Relaxed point defects in CsZnP (P63/mmc)

Each is one defect in a periodic cell, named by the atoms that it adds and removes. Nearby atoms may have rearranged, and its site needn't be the most stable one. Unless it was free, the lattice is the bulk crystal's, which may come from another functional.

One P vacancy (Cs18P17Zn18, charge +3), relaxed in r2SCAN:
53
Lattice="0 0 11.6877 12.2849 0 0 6.1424 10.639 0" pbc="T T T"
Zn 2.698 0.801 2.921
Zn 9.581 0.8 2.918
Zn 6.134 1.123 2.92
P 4.177 2.425 2.92
P 8.098 2.421 2.918
Zn 8.132 4.744 2.92
Zn 4.155 4.752 2.921
Zn 12.288 5.465 2.921
P 6.145 5.912 2.92
P 10.135 5.934 2.915
P 14.438 5.943 2.923
Zn 6.141 8.215 2.921
Zn 10.277 8.277 2.92
Zn 14.288 8.285 2.921
P 8.177 9.343 2.922
P 16.391 9.345 2.916
P 12.28 9.446 2.92
Cs 6.145 3.549 5.937
Cs 2.057 3.553 5.912
Cs 10.231 3.556 5.915
Cs 4.102 7.096 5.936
Cs 8.192 7.09 5.936
Cs 6.147 10.629 5.917
Cs 12.291 7.149 6.014
Cs 10.291 10.613 6.016
Cs 14.29 10.613 6.016
P 2.051 1.193 8.762
P 6.15 1.197 8.763
P 10.251 1.194 8.764
Zn 4.1 2.377 8.764
Zn 8.201 2.377 8.766
Zn 12.294 2.376 8.764
P 4.098 4.734 8.759
P 8.2 4.734 8.766
P 12.293 4.735 8.764
Zn 6.15 5.92 8.764
Zn 10.241 5.917 8.766
Zn 14.344 5.919 8.761
P 6.15 8.288 8.764
P 10.239 8.28 8.761
P 14.347 8.282 8.763
Zn 8.192 9.465 8.763
Zn 12.292 9.467 8.763
Zn 16.394 9.468 8.764
Cs 12.283 7.147 11.514
Cs 10.281 10.613 11.512
Cs 14.282 10.613 11.511
Cs 6.141 3.548 11.59
Cs 2.059 3.558 11.613
Cs 10.232 3.552 11.612
Cs 4.098 7.094 11.59
Cs 8.187 7.093 11.59
Cs 6.145 10.629 11.609

One P vacancy (Cs18P17Zn18, charge +1), relaxed in r2SCAN:
53
Lattice="0 0 11.6877 12.2849 0 0 6.1424 10.639 0" pbc="T T T"
Cs 12.28 0.019 0.002
Zn 9.971 1.05 2.911
Zn 2.277 1.079 2.924
Zn 6.144 1.163 2.922
P 4.136 2.399 2.942
P 8.149 2.405 2.897
Zn 4.096 4.762 2.916
Zn 8.191 4.769 2.927
Zn 12.29 4.791 2.922
P 6.143 5.918 2.92
P 10.243 5.911 2.916
P 14.334 5.914 2.925
Zn 6.151 8.256 2.923
Zn 10.257 8.279 2.926
Zn 14.312 8.277 2.921
P 8.187 9.437 2.922
P 16.389 9.423 2.914
P 12.286 9.461 2.919
Cs 12.292 0.017 5.836
Cs 2.049 3.538 5.837
Cs 10.233 3.544 5.847
Cs 6.159 3.557 5.865
Cs 4.101 7.097 5.868
Cs 8.199 7.09 5.872
Cs 12.286 7.087 5.862
Cs 10.262 10.625 5.895
Cs 14.317 10.627 5.906
P 4.101 4.737 8.748
P 2.053 1.191 8.763
P 6.149 1.193 8.764
P 10.248 1.191 8.761
Zn 4.102 2.377 8.767
Zn 8.199 2.376 8.761
Zn 12.293 2.375 8.766
P 8.198 4.736 8.775
P 12.292 4.734 8.764
Zn 6.15 5.921 8.764
Zn 10.247 5.919 8.762
Zn 14.337 5.919 8.767
P 6.15 8.287 8.765
P 10.244 8.281 8.766
P 14.34 8.282 8.762
Zn 8.195 9.468 8.767
Zn 12.292 9.463 8.767
Zn 16.391 9.468 8.763
Cs 10.252 10.628 11.626
Cs 14.308 10.624 11.621
Cs 2.057 3.545 11.677
Cs 10.241 3.534 11.685
Cs 6.128 3.556 11.66
Cs 8.187 7.096 11.655
Cs 12.286 7.085 11.661
Cs 16.373 7.088 11.653

One P vacancy (Cs18P17Zn18, charge +2, atomic moments summing to 0.3 μB), relaxed in r2SCAN:
53
Lattice="0 0 11.6877 12.2849 0 0 6.1424 10.639 0" pbc="T T T"
Zn 2.5 0.94 2.921
Zn 9.734 0.9 2.919
Zn 6.141 1.14 2.921
P 4.17 2.42 2.932
P 8.116 2.423 2.908
Zn 4.123 4.765 2.92
Zn 8.172 4.769 2.922
Zn 12.292 5.097 2.921
P 6.147 5.914 2.92
P 10.194 5.933 2.917
P 14.386 5.936 2.924
Zn 6.153 8.234 2.921
Zn 10.272 8.283 2.923
Zn 14.295 8.281 2.92
P 8.187 9.389 2.923
P 16.39 9.373 2.915
P 12.285 9.456 2.918
Cs 12.289 0.009 5.861
Cs 2.051 3.545 5.854
Cs 10.234 3.548 5.862
Cs 6.153 3.558 5.895
Cs 4.103 7.095 5.896
Cs 8.195 7.091 5.899
Cs 12.288 7.115 5.928
Cs 10.277 10.618 5.951
Cs 14.3 10.617 5.961
P 2.052 1.193 8.761
P 6.149 1.196 8.764
P 10.249 1.192 8.763
Zn 4.1 2.379 8.766
Zn 8.2 2.378 8.763
Zn 12.293 2.376 8.766
P 4.1 4.737 8.754
P 8.2 4.736 8.77
P 12.292 4.734 8.763
Zn 6.15 5.921 8.765
Zn 10.245 5.917 8.76
Zn 14.339 5.918 8.769
P 6.15 8.288 8.764
P 10.24 8.281 8.764
P 14.342 8.282 8.763
Zn 8.192 9.469 8.766
Zn 12.29 9.463 8.766
Zn 16.393 9.468 8.764
Cs 6.135 3.557 11.629
Cs 4.094 7.089 11.626
Cs 8.186 7.095 11.629
Cs 12.284 7.114 11.596
Cs 10.267 10.62 11.573
Cs 14.29 10.615 11.564
Cs 12.283 0.01 11.664
Cs 2.057 3.55 11.664
Cs 10.24 3.541 11.668

One Cs vacancy (Cs17P18Zn18, charge -1), relaxed in r2SCAN:
53
Lattice="0 0 11.6877 12.2849 0 0 6.1424 10.639 0" pbc="T T T"
Cs 12.284 7.094 0.005
Zn 2.013 1.154 2.931
Zn 6.136 1.175 2.885
Zn 10.265 1.155 2.93
P 4.08 2.35 2.91
P 8.194 2.35 2.905
Zn 4.089 4.716 2.876
Zn 8.181 4.716 2.873
Zn 12.277 4.719 2.916
P 6.135 5.908 2.889
P 10.228 5.901 2.87
P 14.328 5.902 2.877
Zn 6.14 8.294 2.929
Zn 10.23 8.264 2.913
Zn 14.328 8.266 2.92
P 12.279 9.452 2.896
P 12.281 2.367 3.016
P 8.193 9.443 3.019
P 16.368 9.442 3.018
Cs 8.158 0.001 5.837
Cs 12.281 -0.001 5.839
Cs 6.142 3.548 5.818
Cs 10.219 3.581 5.84
Cs 14.343 3.579 5.839
Cs 4.079 7.063 5.835
Cs 8.204 7.059 5.836
Cs 10.266 10.636 5.839
Cs 12.283 7.09 5.857
P 2.056 1.196 8.659
P 10.231 1.196 8.658
Zn 12.285 2.345 8.739
P 6.143 8.272 8.658
Zn 8.16 9.483 8.734
Zn 16.411 9.484 8.733
P 6.143 1.188 8.781
Zn 4.094 2.373 8.764
Zn 8.193 2.374 8.765
P 4.094 4.737 8.8
P 8.193 4.737 8.807
P 12.287 4.73 8.786
Zn 6.144 5.921 8.77
Zn 10.24 5.922 8.796
Zn 14.334 5.922 8.793
P 10.229 8.288 8.771
P 14.343 8.289 8.767
Zn 12.287 9.464 8.783
Cs 8.351 0.001 11.685
Cs 1.959 3.394 11.682
Cs 10.319 3.395 11.684
Cs 6.14 3.544 11.674
Cs 8.103 7.246 11.683
Cs 16.462 7.244 11.683
Cs 10.075 10.637 11.682

One Zn vacancy (Cs18P18Zn17, charge -2), relaxed in r2SCAN:
53
Lattice="0 0 11.6877 12.2849 0 0 6.1424 10.639 0" pbc="T T T"
Zn 2.028 1.178 2.919
Zn 6.141 1.183 2.921
Zn 10.253 1.179 2.923
P 4.082 2.354 2.922
P 8.199 2.356 2.919
P 12.284 2.357 2.921
Zn 4.069 4.707 2.922
Zn 8.208 4.709 2.92
Zn 12.283 4.701 2.921
P 6.139 5.894 2.921
P 10.241 5.899 2.917
P 14.324 5.898 2.925
Zn 6.141 8.271 2.921
Zn 10.229 8.263 2.918
Zn 14.338 8.263 2.923
P 8.182 9.451 2.921
P 12.284 9.454 2.92
P 16.386 9.452 2.92
Cs 6.147 3.534 5.877
Cs 8.199 7.088 5.874
Cs 12.28 7.113 5.854
Cs 16.371 7.091 5.877
Cs 10.24 10.637 5.858
Cs 14.335 10.636 5.86
Cs 12.295 0.106 6.062
Cs 10.366 3.486 6.101
Cs 14.211 3.481 6.11
P 2.083 1.164 8.769
P 6.152 1.197 8.764
P 10.222 1.173 8.76
Zn 4.095 2.305 8.765
Zn 8.207 2.308 8.765
P 4.085 4.737 8.766
P 8.208 4.74 8.763
P 12.287 4.815 8.762
Zn 6.146 5.917 8.763
Zn 10.302 5.979 8.767
Zn 14.276 5.976 8.763
P 6.15 8.29 8.764
P 10.245 8.303 8.764
P 14.343 8.302 8.767
Zn 8.249 9.502 8.765
Zn 12.297 9.478 8.764
Zn 16.336 9.509 8.767
Cs 10.354 3.489 11.432
Cs 14.194 3.476 11.407
Cs 12.283 0.102 11.469
Cs 8.195 0.004 11.671
Cs 6.135 3.533 11.652
Cs 8.2 7.091 11.654
Cs 12.293 7.11 11.674
Cs 16.371 7.087 11.654
Cs 10.244 10.633 11.67

One Zn vacancy (Cs18P18Zn17, charge -1, atomic moments summing to 0.5 μB), loosely relaxed in r2SCAN:
53
Lattice="0 0 11.6877 12.2849 0 0 6.1424 10.639 0" pbc="T T T"
Cs 8.198 0.002 0.007
Cs 4.101 7.097 0.006
Cs 8.184 7.097 0.008
Cs 12.292 7.121 0.034
Cs 10.245 10.637 0.009
Zn 2.027 1.176 2.924
Zn 6.141 1.181 2.921
Zn 10.253 1.177 2.918
P 4.081 2.354 2.92
P 8.2 2.355 2.922
P 12.283 2.357 2.921
Zn 4.072 4.707 2.92
Zn 8.205 4.709 2.924
Zn 12.281 4.702 2.922
P 6.138 5.892 2.921
P 10.24 5.898 2.917
P 14.323 5.898 2.924
Zn 6.14 8.271 2.922
Zn 10.226 8.265 2.926
Zn 14.34 8.265 2.918
P 8.179 9.453 2.918
P 12.283 9.452 2.92
P 16.387 9.454 2.923
Cs 8.193 0.001 5.836
Cs 4.101 7.101 5.838
Cs 8.183 7.094 5.827
Cs 12.282 7.123 5.805
Cs 10.239 10.636 5.829
Cs 6.148 3.531 5.854
Cs 12.294 0.109 6.016
Cs 10.342 3.493 6.013
Cs 14.246 3.492 6.005
P 2.131 1.146 8.769
P 6.151 1.174 8.765
P 10.199 1.159 8.759
Zn 4.114 2.307 8.764
Zn 8.198 2.29 8.767
P 4.112 4.726 8.767
P 8.18 4.72 8.761
P 12.289 4.973 8.763
Zn 6.148 5.922 8.765
Zn 10.191 5.952 8.768
Zn 14.377 5.957 8.765
P 6.144 8.281 8.764
P 10.254 8.295 8.763
P 14.327 8.294 8.768
Zn 8.22 9.461 8.764
Zn 12.292 9.465 8.765
Zn 16.345 9.478 8.767
Cs 12.28 0.106 11.513
Cs 10.325 3.493 11.519
Cs 14.227 3.49 11.514
Cs 6.142 3.531 11.674

One interstitial P atom (Cs18P19Zn18, charge +1), loosely relaxed in r2SCAN:
55
Lattice="0 0 11.6877 12.2849 0 0 6.1424 10.639 0" pbc="T T T"
P 11.788 2.542 2.251
Zn 10.004 1.042 2.786
Zn 12.213 4.878 2.799
P 8.192 9.217 2.804
Zn 6.121 1.086 2.92
P 4.076 2.371 2.917
P 8.091 2.387 2.91
Zn 8.125 4.746 2.926
Zn 4.013 4.751 2.915
P 6.07 5.872 2.932
P 14.295 5.937 2.874
Zn 6.073 8.205 2.917
Zn 10.263 8.186 2.924
Zn 14.292 8.263 2.908
P 12.249 9.418 2.921
Zn 2.389 0.747 3.039
P 10.154 5.891 2.998
P 16.343 9.41 2.964
P 13.31 2.473 3.657
Cs 10.36 3.491 5.798
Cs 12.29 7.058 5.847
Cs 6.128 3.56 5.868
Cs 8.167 7.11 5.863
Cs 16.373 7.124 5.881
Cs 6.124 10.577 5.88
Cs 14.312 10.63 5.874
Cs 10.236 10.632 5.955
Cs 2.301 3.78 6.238
P 8.189 4.742 8.611
P 10.241 1.194 8.745
Zn 8.189 2.379 8.7
Zn 10.241 5.925 8.685
P 2.062 1.201 8.788
P 6.15 1.192 8.762
Zn 4.124 2.39 8.836
Zn 12.289 2.377 8.776
P 12.293 4.749 8.807
Zn 6.159 5.936 8.756
P 6.149 8.29 8.757
P 10.235 8.282 8.753
P 14.336 8.303 8.763
Zn 8.192 9.473 8.778
Zn 12.282 9.46 8.766
Zn 16.393 9.476 8.765
Zn 14.343 5.961 8.867
P 4.128 4.769 8.954
Cs 9.988 3.652 11.47
Cs 8.161 7.051 11.635
Cs 6.184 10.56 11.632
Cs 10.255 10.601 11.631
Cs 14.313 10.626 11.601
Cs 2.043 3.516 11.686
Cs 6.128 3.558 11.674
Cs 12.236 7.075 11.656
Cs 16.364 7.138 11.683

One interstitial P atom (Cs18P19Zn18, charge +3), loosely relaxed in r2SCAN:
55
Lattice="0 0 11.6877 12.2849 0 0 6.1424 10.639 0" pbc="T T T"
Zn 6.142 1.163 2.921
Zn 2.252 1.278 2.92
Zn 10.034 1.288 2.901
P 12.278 2.293 2.897
P 4.18 2.405 2.925
P 8.103 2.408 2.901
Zn 4.081 4.72 2.92
Zn 8.198 4.721 2.918
Zn 12.282 4.871 2.919
P 6.139 5.791 2.915
P 10.212 5.892 2.913
P 14.356 5.891 2.913
Zn 6.136 8.022 2.918
Zn 10.356 8.193 2.918
Zn 14.202 8.193 2.913
P 8.128 9.45 2.918
P 12.28 9.484 2.906
P 16.435 9.459 2.904
P 6.139 10.615 2.876
Cs 8.19 0.004 5.873
Cs 6.153 3.543 5.885
Cs 10.242 3.565 5.863
Cs 14.336 3.557 5.87
Cs 4.101 7.084 5.873
Cs 8.195 7.079 5.878
Cs 12.29 7.104 5.913
Cs 10.251 10.637 5.888
Cs 0.023 0.009 6.136
P 10.235 1.218 8.721
P 4.099 4.745 8.741
P 6.149 8.271 8.74
Zn 12.289 9.464 8.749
Zn 16.364 9.454 8.739
P 2.067 1.217 8.764
P 6.15 1.189 8.754
Zn 4.112 2.374 8.763
Zn 8.185 2.372 8.753
Zn 12.292 2.418 8.758
P 8.2 4.745 8.762
P 12.292 4.763 8.75
Zn 6.147 5.907 8.755
Zn 10.238 5.918 8.766
Zn 14.342 5.919 8.753
P 10.243 8.291 8.756
P 14.339 8.292 8.75
Zn 8.214 9.455 8.761
Cs 12.259 0.009 11.317
Cs 4.09 0.004 11.62
Cs 8.184 0.001 11.608
Cs 6.135 3.545 11.617
Cs 10.241 3.559 11.619
Cs 14.325 3.563 11.625
Cs 4.089 7.079 11.615
Cs 8.185 7.085 11.623
Cs 12.279 7.098 11.589

One interstitial P atom (Cs18P19Zn18, charge -1), loosely relaxed in r2SCAN:
55
Lattice="0 0 11.6877 12.2849 0 0 6.1424 10.639 0" pbc="T T T"
Cs 4.096 7.089 0.048
Cs 12.279 7.087 0.045
Cs 14.33 10.621 0.05
Cs 14.326 3.814 0.175
Cs 10.454 10.509 0.18
Cs 18.217 10.516 0.178
Zn 2.045 1.175 2.987
Zn 6.154 1.177 2.979
Zn 10.219 1.174 2.996
P 4.098 2.356 2.984
P 8.187 2.36 2.982
P 12.274 2.356 2.979
Zn 4.108 4.721 2.991
Zn 8.185 4.716 2.983
Zn 12.266 4.721 2.985
P 6.145 5.899 2.979
P 10.227 5.897 2.982
P 14.33 5.926 2.984
Zn 6.142 8.249 2.992
Zn 10.23 8.248 2.989
Zn 14.326 8.26 2.986
P 8.187 9.444 2.978
P 12.303 9.432 2.971
P 16.352 9.429 2.986
Cs 14.335 3.81 5.791
Cs 10.465 10.503 5.771
Cs 18.211 10.511 5.772
Cs 4.099 7.095 5.908
Cs 12.274 7.089 5.908
Cs 14.337 10.623 5.903
Cs 6.079 3.505 5.96
Cs 10.312 3.502 5.966
Cs 8.19 7.177 5.962
P 2.049 1.185 7.721
P 6.142 1.176 8.821
P 10.242 1.176 8.828
Zn 4.017 2.32 8.825
Zn 12.366 2.319 8.84
Zn 8.193 2.365 8.825
P 4.079 4.734 8.821
P 8.196 4.743 8.822
P 12.312 4.733 8.828
Zn 6.133 5.927 8.832
Zn 10.259 5.93 8.831
Zn 14.338 5.924 8.821
P 6.134 8.298 8.829
P 10.253 8.302 8.821
P 14.337 8.278 8.824
Zn 12.295 9.463 8.834
Zn 16.38 9.465 8.836
Zn 8.191 9.571 8.812
P 2.05 1.195 9.918
Cs 6.068 3.503 11.678
Cs 10.299 3.508 11.685
Cs 8.191 7.169 11.686

One interstitial P atom (Cs18P19Zn18, charge -3), relaxed in r2SCAN:
55
Lattice="0 0 11.6877 12.2849 0 0 6.1424 10.639 0" pbc="T T T"
Cs 6.15 3.507 0.02
Cs 12.295 7.131 0.062
Cs 8.124 7.265 0.117
Cs 16.452 7.259 0.079
Cs 10.409 3.319 0.187
Cs 14.145 3.34 0.15
Cs 10.006 10.625 0.153
Cs 14.683 10.589 0.226
P 12.131 0.185 1.822
P 10.209 5.93 2.722
P 14.331 5.927 2.713
Zn 6.121 1.218 2.841
Zn 4.107 4.724 2.781
Zn 8.136 4.746 2.801
P 6.115 5.987 2.759
P 12.276 9.474 2.783
P 4.027 2.354 2.861
P 8.188 2.377 2.909
Zn 6.099 8.618 2.936
Zn 1.787 1.111 2.987
Zn 10.261 8.267 3.02
Zn 10.359 1.156 3.105
Zn 12.264 4.831 3.064
Zn 14.295 8.261 3.051
P 8.343 9.382 3.559
P 12.251 2.648 3.689
P 16.175 9.393 3.694
Cs 4.128 6.859 5.737
Cs 8.154 6.882 5.715
Cs 0.02 0.035 5.828
Cs 4.241 0.146 5.769
Cs 8.009 0.144 5.83
Cs 2.248 3.639 5.818
Cs 6.138 3.563 5.817
Cs 12.283 7.077 5.808
Cs 10.028 3.633 5.864
P 6.167 8.148 8.316
Zn 8.3 9.383 8.413
P 2.143 1.204 8.472
Zn 16.342 9.384 8.462
P 10.233 1.175 8.58
Zn 12.317 2.402 8.566
P 10.292 8.241 8.734
P 14.329 8.243 8.711
Zn 4.132 2.372 8.826
P 12.297 4.725 8.809
Zn 6.161 5.865 8.776
Zn 10.239 5.881 8.831
Zn 14.348 5.886 8.827
Zn 12.313 9.472 8.825
P 6.169 1.174 8.948
Zn 8.215 2.346 8.853
P 4.105 4.721 8.971
P 8.209 4.707 8.983
Cs 6.302 10.386 10.588

One interstitial P atom (Cs18P19Zn18, charge +2, atomic moments summing to 0.4 μB), loosely relaxed in r2SCAN:
55
Lattice="0 0 11.6877 12.2849 0 0 6.1424 10.639 0" pbc="T T T"
Zn 6.14 1.162 2.915
Zn 2.216 1.259 2.918
Zn 10.064 1.262 2.917
P 4.162 2.397 2.919
P 8.118 2.398 2.899
P 12.275 2.357 2.903
Zn 4.08 4.722 2.916
Zn 8.199 4.722 2.913
Zn 12.28 4.852 2.913
P 6.14 5.811 2.908
P 10.216 5.894 2.911
P 14.35 5.892 2.906
Zn 6.14 8.062 2.914
Zn 10.337 8.202 2.914
Zn 14.228 8.204 2.914
P 8.179 9.422 2.904
P 16.385 9.43 2.92
P 12.283 9.475 2.905
P 6.139 10.622 2.892
Cs 4.104 0.002 5.891
Cs 8.184 0.005 5.889
Cs 6.146 3.547 5.894
Cs 10.238 3.558 5.877
Cs 14.336 3.557 5.882
Cs 4.094 7.085 5.887
Cs 8.198 7.082 5.883
Cs 12.286 7.092 5.912
Cs 0.009 0.006 6.136
P 10.231 1.208 8.741
Zn 4.113 2.384 8.744
P 12.291 4.754 8.75
Zn 10.234 5.921 8.745
P 6.148 8.273 8.746
P 14.332 8.283 8.747
Zn 16.36 9.462 8.738
P 2.069 1.21 8.751
P 6.15 1.188 8.751
Zn 8.188 2.382 8.766
Zn 12.293 2.414 8.755
P 4.101 4.741 8.753
P 8.196 4.74 8.754
Zn 6.15 5.917 8.768
Zn 14.347 5.922 8.765
P 10.247 8.283 8.752
Zn 8.219 9.464 8.761
Zn 12.29 9.473 8.774
Cs 12.279 0.008 11.341
Cs 4.101 0.001 11.6
Cs 8.181 0.002 11.597
Cs 6.141 3.55 11.599
Cs 10.234 3.556 11.611
Cs 14.331 3.555 11.614
Cs 4.092 7.084 11.606
Cs 8.188 7.086 11.608
Cs 12.282 7.095 11.577

One interstitial Cs atom (Cs19P18Zn18, charge +1), loosely relaxed in r2SCAN:
55
Lattice="0 0 11.6877 12.2849 0 0 6.1424 10.639 0" pbc="T T T"
Cs 8.181 0.072 0.041
Cs 6.091 3.518 0.019
Cs 10.303 3.51 0.026
Cs 8.198 7.14 0.017
Cs 12.232 7.056 0.041
Cs 4.164 7.024 0.058
Cs 1.972 1.26 0.725
P 10.24 5.891 2.844
P 8.192 2.352 2.872
Zn 8.19 4.712 2.866
P 6.143 5.89 2.856
P 14.332 5.896 2.854
Zn 14.333 8.259 2.869
P 12.288 9.443 2.895
P 16.378 9.441 2.897
Zn 6.135 1.164 2.974
Zn 10.25 1.163 2.977
Zn 4.081 4.698 2.952
Zn 12.298 4.7 2.962
Zn 6.147 8.264 2.963
Zn 10.239 8.262 2.952
P 8.193 9.429 3.138
P 4.115 2.355 3.205
P 12.267 2.357 3.253
Zn 2.061 1.155 3.524
Cs 8.186 0.02 5.767
Cs 8.197 7.01 5.847
Cs 4.122 7.075 5.752
Cs 12.264 7.076 5.761
Cs 6.223 3.58 5.86
Cs 10.148 3.596 5.863
Cs 14.334 3.617 5.928
Cs 10.304 10.595 5.943
Cs 18.367 10.597 5.934
P 4.119 4.761 8.65
Zn 14.338 5.978 8.593
Zn 12.322 9.459 8.638
Zn 16.341 9.451 8.62
P 6.169 1.199 8.707
P 10.217 1.199 8.691
P 12.271 4.759 8.657
P 6.14 8.263 8.658
P 10.249 8.269 8.684
P 14.333 8.292 8.737
Zn 4.118 2.387 8.77
Zn 8.195 2.392 8.768
Zn 12.271 2.382 8.762
Zn 6.165 5.917 8.761
Zn 10.228 5.918 8.77
Zn 8.192 9.454 8.771
P 2.053 1.197 8.941
P 8.195 4.738 8.912
Cs 14.348 4.304 11.327
Cs 10.787 10.311 11.42
Cs 17.807 10.255 11.371

One interstitial Zn atom (Cs18P18Zn19, charge +2), relaxed in r2SCAN:
55
Lattice="0 0 11.6877 12.2849 0 0 6.1424 10.639 0" pbc="T T T"
Zn 2.048 3.471 2.826
Zn 2.043 0.947 2.9
Zn 6.241 1.043 2.881
Zn 10.133 1.041 2.869
P 4.097 2.284 2.911
P 8.188 2.306 2.885
P 12.276 2.285 2.908
Zn 8.188 4.643 2.876
Zn 4.241 4.725 2.906
Zn 12.14 4.725 2.911
P 14.334 5.824 2.895
P 6.201 5.865 2.89
P 10.179 5.862 2.879
Zn 6.139 8.199 2.883
Zn 10.24 8.197 2.866
Zn 14.331 8.297 2.858
P 8.189 9.321 2.878
P 12.269 9.367 2.87
P 16.394 9.366 2.876
Cs 8.193 7.035 5.849
Cs 12.276 7.041 5.845
Cs 10.248 10.559 5.85
Cs 6.164 3.486 5.858
Cs 10.22 3.487 5.854
Cs 4.106 7.044 5.851
Cs 6.135 10.557 5.851
Cs 14.33 10.574 5.885
Cs 2.056 3.487 6.112
P 2.05 1.122 8.716
P 6.153 1.128 8.722
P 10.226 1.131 8.723
Zn 4.13 2.302 8.715
Zn 8.188 2.331 8.723
Zn 12.251 2.298 8.704
P 4.107 4.69 8.726
P 8.193 4.683 8.734
P 12.273 4.686 8.708
Zn 6.151 5.869 8.73
Zn 10.233 5.871 8.724
Zn 14.332 5.899 8.714
P 6.143 8.225 8.727
P 10.238 8.228 8.729
P 14.336 8.236 8.722
Zn 8.189 9.403 8.72
Zn 12.278 9.405 8.721
Zn 16.39 9.408 8.717
Cs 2.033 3.483 11.296
Cs 6.142 3.489 11.613
Cs 10.226 3.484 11.609
Cs 4.1 7.028 11.612
Cs 8.187 7.033 11.604
Cs 12.277 7.031 11.609
Cs 6.141 10.574 11.613
Cs 10.233 10.573 11.616
Cs 14.328 10.573 11.567

P in place of one Cs atom (Cs17P19Zn18, charge -2), loosely relaxed in r2SCAN:
54
Lattice="0 0 11.6877 12.2849 0 0 6.1424 10.639 0" pbc="T T T"
Cs 8.107 7.225 0.006
P 12.284 1.371 1.294
Zn 1.947 1 2.744
Zn 10.331 1.006 2.777
Zn 6.136 1.14 2.808
P 4.045 2.276 2.823
P 8.229 2.28 2.815
Zn 4.089 4.628 2.847
Zn 8.191 4.637 2.847
P 12.281 9.411 2.837
P 6.14 5.817 2.856
P 10.229 5.866 2.908
P 14.342 5.863 2.865
Zn 10.245 8.211 2.931
Zn 14.322 8.213 2.921
Zn 12.285 4.759 2.99
Zn 6.142 8.195 2.966
P 8.21 9.305 3.137
P 16.356 9.304 3.174
P 12.276 2.389 3.312
Cs 4.081 0.03 5.745
Cs 8.192 0.045 5.74
Cs 6.145 3.496 5.786
Cs 2.084 3.56 5.821
Cs 10.193 3.556 5.815
Cs 4.109 6.973 5.835
Cs 8.196 6.989 5.849
Cs 6.145 10.545 5.821
Cs 12.297 7.144 5.852
P 2.057 1.185 8.581
P 10.231 1.187 8.584
P 6.147 1.171 8.743
Zn 4.092 2.345 8.697
Zn 12.284 2.33 8.732
Zn 8.199 2.352 8.7
P 4.102 4.716 8.737
P 12.288 4.729 8.702
P 6.145 8.254 8.691
P 14.354 8.281 8.747
Zn 8.161 9.476 8.709
Zn 16.415 9.478 8.707
P 8.19 4.718 8.759
Zn 6.145 5.904 8.751
Zn 10.242 5.916 8.763
Zn 14.338 5.916 8.755
P 10.229 8.282 8.756
Zn 12.292 9.464 8.772
Cs 6.141 3.481 11.604
Cs 10.241 3.613 11.641
Cs 14.35 3.59 11.602
Cs 3.759 0 11.667
Cs 8.557 0.004 11.671
Cs 12.29 7.128 11.672
Cs 4.183 7.212 11.686

P in place of one Cs atom (Cs17P19Zn18, charge -4), relaxed in r2SCAN:
54
Lattice="0 0 11.6877 12.2849 0 0 6.1424 10.639 0" pbc="T T T"
Cs 12.298 7.128 0.025
Cs 8.045 7.393 0.04
Cs 16.52 7.382 0.046
Cs 10.412 3.287 0.06
Cs 14.114 3.254 0.062
Cs 9.893 10.6 0.062
Cs 14.676 10.602 0.075
P 6.143 10.601 1.039
Zn 1.649 0.94 2.721
Zn 10.624 0.957 2.727
Zn 6.137 1.224 2.734
Zn 4.127 4.688 2.734
Zn 8.15 4.697 2.733
P 6.137 5.958 2.733
P 4.027 2.316 2.758
P 8.238 2.327 2.758
P 10.225 5.901 2.762
P 14.341 5.9 2.772
Zn 6.142 8.642 2.756
P 12.281 9.465 2.815
Zn 12.282 4.763 2.968
Zn 10.263 8.253 2.992
Zn 14.304 8.255 2.994
P 12.278 2.525 3.477
P 8.314 9.353 3.511
P 16.251 9.366 3.504
Cs 4.177 0.154 5.741
Cs 8.112 0.156 5.737
Cs 6.149 3.548 5.719
Cs 4.186 6.932 5.735
Cs 8.128 6.926 5.747
Cs 12.281 0.022 5.844
Cs 2.209 3.566 5.757
Cs 10.073 3.572 5.763
Cs 12.283 7.098 5.8
P 2.076 1.207 8.581
P 10.226 1.209 8.588
P 6.149 8.253 8.561
Zn 12.29 2.348 8.689
P 12.297 4.734 8.747
P 10.237 8.295 8.708
P 14.355 8.293 8.696
Zn 8.163 9.483 8.662
Zn 16.42 9.487 8.667
P 6.156 1.193 8.813
Zn 4.097 2.37 8.768
Zn 8.208 2.375 8.775
P 4.103 4.738 8.847
Zn 6.154 5.923 8.773
Zn 10.248 5.926 8.792
Zn 14.349 5.925 8.782
Zn 12.3 9.473 8.769
P 8.204 4.74 8.876
Cs 6.129 3.52 11.629

P in place of one Cs atom (Cs17P19Zn18, charge -1, atomic moments summing to 0.5 μB), loosely relaxed in r2SCAN:
54
Lattice="0 0 11.6877 12.2849 0 0 6.1424 10.639 0" pbc="T T T"
P 12.281 1.254 1.392
Zn 2.062 1.037 2.823
Zn 10.213 1.035 2.84
Zn 6.137 1.112 2.796
P 4.084 2.301 2.829
P 8.191 2.3 2.821
P 12.28 9.396 2.849
Zn 4.096 4.649 2.855
Zn 8.188 4.648 2.854
Zn 12.285 4.787 2.906
P 6.142 5.826 2.863
P 10.227 5.853 2.856
P 14.342 5.853 2.852
Zn 10.246 8.21 2.912
Zn 14.317 8.212 2.91
Zn 6.141 8.196 2.955
P 8.201 9.327 3.114
P 16.36 9.323 3.131
P 12.273 2.346 3.292
Cs 4.1 0.005 5.785
Cs 8.177 0.019 5.786
Cs 6.146 3.498 5.795
Cs 2.091 3.573 5.845
Cs 10.182 3.575 5.847
Cs 4.101 6.985 5.841
Cs 8.213 6.995 5.843
Cs 6.142 10.569 5.829
Cs 12.297 7.135 5.862
P 2.055 1.187 8.592
P 10.234 1.189 8.596
P 6.146 1.175 8.749
Zn 12.286 2.331 8.718
Zn 4.095 2.351 8.703
Zn 8.196 2.353 8.705
P 12.291 4.73 8.715
Zn 6.148 5.909 8.742
P 6.146 8.259 8.662
P 10.231 8.285 8.745
P 14.352 8.284 8.739
Zn 8.16 9.476 8.706
Zn 16.416 9.479 8.71
P 4.103 4.721 8.756
P 8.191 4.723 8.771
Zn 10.243 5.923 8.767
Zn 14.341 5.922 8.76
Zn 12.293 9.466 8.776
Cs 6.142 3.49 11.614
Cs 2.057 3.551 11.578
Cs 10.25 3.561 11.587
Cs 12.289 7.141 11.64
Cs 9.945 10.636 11.646
Cs 4.192 7.223 11.662
Cs 8.1 7.225 11.665
Cs 14.638 10.635 11.653
